Relaxed structures from a DFT study of interstitial F at the (011) twin boundary in C54 TiSi2

They can include metastable forms and reference structures, such as a clean host or a free molecule. Learned potentials proposed many of the starting structures, and made any amorphous part.

A bicrystal and its third vector (FSi128Ti64), relaxed in r2SCAN:
193
Lattice="9.5577 5.9227 -0.0083 -9.5577 5.9227 0.0075 -0.0198 -0.0017 23.9447" pbc="T T T"
Ti -0.638 1.71 0.008
Ti -4.142 4.67 0.009
Ti 0.635 4.669 0.001
Ti -5.418 7.631 0.006
Ti -0.639 7.631 0.001
Ti 4.14 7.629 -0.001
Ti 0.636 10.592 0
Si 7.778 5.608 1.146
Si -3.002 2.646 1.163
Si 1.777 2.646 1.154
Si -6.559 5.607 1.163
Si -1.779 5.607 1.163
Si 2.999 5.607 1.154
Si -3.002 8.569 1.154
Si 1.777 8.569 1.155
Si 0.603 0.646 1.992
Si -5.385 3.607 2
Si -0.606 3.607 2
Si 4.172 3.607 1.992
Si -4.176 6.569 1.991
Si 0.604 6.57 1.992
Si 5.381 6.569 1.993
Si -0.605 9.53 1.993
Ti -1.779 1.571 3.034
Ti -3.002 4.534 3.034
Ti 1.776 4.533 3.026
Ti 6.556 4.533 3.019
Ti -6.558 7.494 3.034
Ti -1.778 7.494 3.027
Ti 3 7.494 3.027
Ti 1.777 10.456 3.028
Si 0.588 2.506 3.98
Si -5.37 5.463 3.984
Si -0.589 5.467 3.988
Si 4.186 5.466 3.978
Si -4.19 8.427 3.977
Si 0.588 8.428 3.98
Si 5.367 8.428 3.979
Si -0.59 11.389 3.979
Si -1.785 3.518 5.024
Si 2.989 3.515 5.018
Si -7.774 6.477 5.027
Si -2.993 6.476 5.018
Si 1.785 6.479 5.021
Si 6.564 6.479 5.019
Si -1.787 9.44 5.022
Si 2.989 9.44 5.023
Ti -0.599 1.477 5.984
Ti -4.185 4.436 5.982
Ti 0.597 4.438 5.976
Ti 5.374 4.435 5.962
Ti -5.376 7.398 5.979
Ti -0.596 7.398 5.976
Ti 4.182 7.399 5.975
Ti 0.596 10.36 5.977
Si -2.985 2.408 6.935
Si 1.785 2.401 6.933
Si -6.567 5.362 6.937
Si -1.786 5.357 6.935
Si 2.989 5.36 6.93
Si 7.768 5.354 6.92
Si -2.992 8.313 6.926
Si 1.787 8.317 6.935
Si 0.589 0.452 7.967
Si -5.374 3.41 7.978
Si -0.588 3.413 7.983
Si 4.189 3.395 7.962
Si -4.191 6.362 7.962
Si 0.586 6.371 7.976
Si 5.393 6.38 7.954
Si -0.596 9.328 7.972
Ti -1.782 1.387 8.934
Ti -2.999 4.345 8.929
Ti 1.778 4.345 8.942
Ti 6.565 4.333 8.921
Ti -6.561 7.299 8.934
Ti -1.782 7.296 8.927
Ti 3.001 7.305 8.945
Ti 1.771 10.27 8.918
Si 4.201 5.219 9.81
Si -4.16 8.19 9.93
Si 5.382 8.256 9.946
Si 0.597 2.303 9.961
Si -5.378 5.269 9.964
Si -0.609 5.267 9.973
Si 0.598 8.232 9.963
Si -0.596 11.205 9.952
Si 3.003 3.233 10.801
Si -1.782 3.272 10.815
Si -7.787 6.224 10.806
Si -2.997 6.214 10.811
Si 1.732 6.255 10.823
Si 6.547 6.256 10.8
Si -1.728 9.199 10.788
Si 2.969 9.23 10.805
Ti 5.486 4.126 11.847
Ti 4.128 7.234 11.901
Ti -0.648 1.237 11.965
Ti -4.158 4.195 11.975
Ti 0.619 4.212 11.97
Ti -5.421 7.167 11.955
Ti -0.66 7.171 11.968
Ti 0.613 10.133 11.968
F 4.028 5.303 12.619
Si 2.71 3.003 13.125
Si -1.806 3.264 13.125
Si -7.799 6.23 13.125
Si -3.037 6.236 13.125
Si 6.638 6.235 13.103
Si -1.814 9.191 13.11
Si 2.972 9.196 13.119
Si 1.634 6.31 13.154
Si 0.514 2.264 14.013
Si -5.4 5.255 13.969
Si -0.649 5.266 13.979
Si -4.25 8.228 13.965
Si 5.348 8.189 13.958
Si 0.532 8.27 13.985
Si -0.633 11.183 13.972
Si 4.079 5.118 14.411
Ti -1.803 1.39 15.037
Ti -3.027 4.332 15.009
Ti 1.755 4.335 14.986
Ti 6.497 4.349 14.987
Ti -1.826 7.304 15.009
Ti 2.943 7.336 15.045
Ti 1.752 10.267 15.006
Ti -6.602 7.23 15.061
Si 0.548 0.434 15.979
Si 4.15 3.282 16.02
Si -5.389 3.416 15.978
Si -0.624 3.423 15.984
Si -4.22 6.348 15.98
Si 0.55 6.377 15.958
Si 5.379 6.46 15.966
Si -0.643 9.332 15.973
Si -3.003 2.427 17.042
Si 1.743 2.38 17.024
Si -6.609 5.332 17.034
Si -1.827 5.36 17.017
Si 2.947 5.357 17.029
Si 7.723 5.354 17.007
Si -3.029 8.313 17.011
Si 1.745 8.328 17.017
Ti 5.331 4.439 17.949
Ti -0.638 1.473 17.978
Ti -4.221 4.44 17.985
Ti 0.567 4.437 17.968
Ti -5.416 7.371 17.989
Ti -0.638 7.399 17.964
Ti 4.145 7.406 17.971
Ti 0.546 10.354 17.971
Si -1.811 3.52 18.942
Si 2.954 3.507 18.921
Si -7.815 6.467 18.937
Si -3.029 6.473 18.927
Si 1.741 6.485 18.925
Si 6.523 6.477 18.923
Si -1.834 9.438 18.923
Si 2.948 9.433 18.935
Si 0.549 2.5 19.968
Si -5.413 5.458 19.982
Si -0.621 5.471 19.973
Si 4.15 5.462 19.962
Si -4.23 8.426 19.964
Si 0.543 8.426 19.968
Si 5.329 8.427 19.966
Si -0.632 11.386 19.968
Ti -1.819 1.569 20.926
Ti -3.04 4.531 20.926
Ti 1.739 4.53 20.915
Ti 6.515 4.529 20.911
Ti -6.597 7.489 20.928
Ti -1.819 7.492 20.917
Ti 2.96 7.49 20.92
Ti 1.734 10.452 20.921
Si 0.562 0.643 21.953
Si -5.425 3.601 21.964
Si -0.644 3.605 21.961
Si 4.134 3.606 21.95
Si -4.213 6.566 21.954
Si 0.564 6.564 21.954
Si 5.344 6.565 21.952
Si -0.65 9.527 21.956
Si -3.041 2.642 22.799
Si 1.738 2.643 22.791
Si -6.597 5.603 22.8
Si -1.82 5.605 22.799
Si 2.958 5.604 22.79
Si 7.738 5.605 22.783
Si -3.042 8.565 22.791
Si 1.736 8.565 22.791
Ti 5.396 4.668 23.937
